Relaxed structures from a DFT study of the reaction CH3* → CH3(g) (desorption of a radical) at a surface C atom on otherwise H-covered 4H-SiC(000-1)

They can include metastable forms and reference structures, such as a clean host or a free molecule. Learned potentials proposed many of the starting structures, and made any amorphous part.

A slab (C49H26Si48), relaxed in r2SCAN+rVV10 with the first 36 atoms held:
123
Lattice="10.6518 0 0 -5.3259 9.2247 0 0 0 25" pbc="T T F"
H 3.551 0 6
H 8.877 0 6
H 0.888 1.538 6
H 6.213 1.538 6
H -1.775 3.075 6
H 3.551 3.075 6
H 0.888 4.612 6
H 6.213 4.612 6
H -1.775 6.15 6
H 3.551 6.15 6
H -4.438 7.687 6
H 0.888 7.687 6
Si 3.551 0 7.49
Si 8.877 0 7.49
Si 0.888 1.538 7.49
Si 6.213 1.538 7.49
Si -1.775 3.075 7.49
Si 3.551 3.075 7.49
Si 0.888 4.612 7.49
Si 6.213 4.612 7.49
Si -1.775 6.15 7.49
Si 3.551 6.15 7.49
Si -4.438 7.687 7.49
Si 0.888 7.687 7.49
C 0 0 8.117
C 5.326 0 8.117
C 2.663 1.538 8.117
C 7.989 1.538 8.117
C 0 3.075 8.117
C 5.326 3.075 8.117
C -2.663 4.612 8.117
C 2.663 4.612 8.117
C 0 6.15 8.117
C 5.326 6.15 8.117
C -2.663 7.687 8.117
C 2.663 7.687 8.117
Si 0 0 10.007
Si 5.326 0 10.007
Si 2.663 1.537 10.007
Si 7.989 1.537 10.007
Si 0 3.075 10.008
Si 5.326 3.075 10.007
Si -2.663 4.612 10.007
Si 2.663 4.613 10.007
Si 0 6.15 10.007
Si 5.326 6.15 10.007
Si -2.663 7.687 10.007
Si 2.663 7.687 10.007
C 3.551 0 10.642
C 8.876 0 10.641
C 0.888 1.538 10.642
C 6.213 1.537 10.642
C -1.776 3.075 10.641
C 3.551 3.075 10.641
C 0.888 4.612 10.642
C 6.213 4.612 10.642
C -1.775 6.15 10.641
C 3.55 6.149 10.642
C -4.438 7.687 10.641
C 0.888 7.687 10.641
Si 3.55 0 12.525
Si 8.877 0 12.524
Si 0.888 1.537 12.525
Si 6.214 1.538 12.525
Si -1.776 3.075 12.524
Si 3.551 3.075 12.524
Si 0.888 4.613 12.526
Si 6.213 4.612 12.525
Si 3.55 6.149 12.525
Si -1.776 6.15 12.524
Si -4.438 7.688 12.524
Si 0.888 7.687 12.524
C 1.775 0 13.156
C 7.101 0 13.154
C -0.888 1.538 13.154
C 4.437 1.539 13.155
C 1.777 3.075 13.156
C 7.101 3.075 13.156
C -0.888 4.613 13.154
C 4.437 4.611 13.156
C -3.551 6.15 13.154
C 1.775 6.15 13.156
C -0.888 7.688 13.154
C 4.438 7.687 13.154
Si 1.775 0 15.047
Si 7.101 0.001 15.044
Si -0.887 1.538 15.044
Si 4.435 1.542 15.045
Si 1.781 3.075 15.045
Si 7.101 3.075 15.047
Si -0.887 4.612 15.044
Si 4.436 4.608 15.045
Si -3.551 6.149 15.044
Si 1.775 6.15 15.047
Si -0.888 7.688 15.044
Si 4.438 7.687 15.044
C 3.551 0 15.643
C 8.877 0 15.64
C 0.887 1.538 15.642
C 6.213 1.537 15.642
C -1.774 3.075 15.642
C 0.887 4.612 15.643
C 6.213 4.613 15.643
C 3.551 6.15 15.642
C -1.775 6.15 15.64
C -4.439 7.686 15.642
C 0.887 7.688 15.642
C 3.551 3.075 15.693
H 8.877 0 16.741
H 0.873 1.535 16.743
H 6.224 1.526 16.742
H -1.772 3.075 16.743
H 0.874 4.614 16.743
H 6.221 4.623 16.743
H -1.776 6.15 16.741
H 3.556 6.164 16.743
H 0.887 7.69 16.743
H 6.212 7.685 16.743
H -1.77 9.213 16.743
C 3.551 3.075 17.24
H 4.566 3.036 17.649
H 3.078 3.973 17.65
H 3.011 2.216 17.65
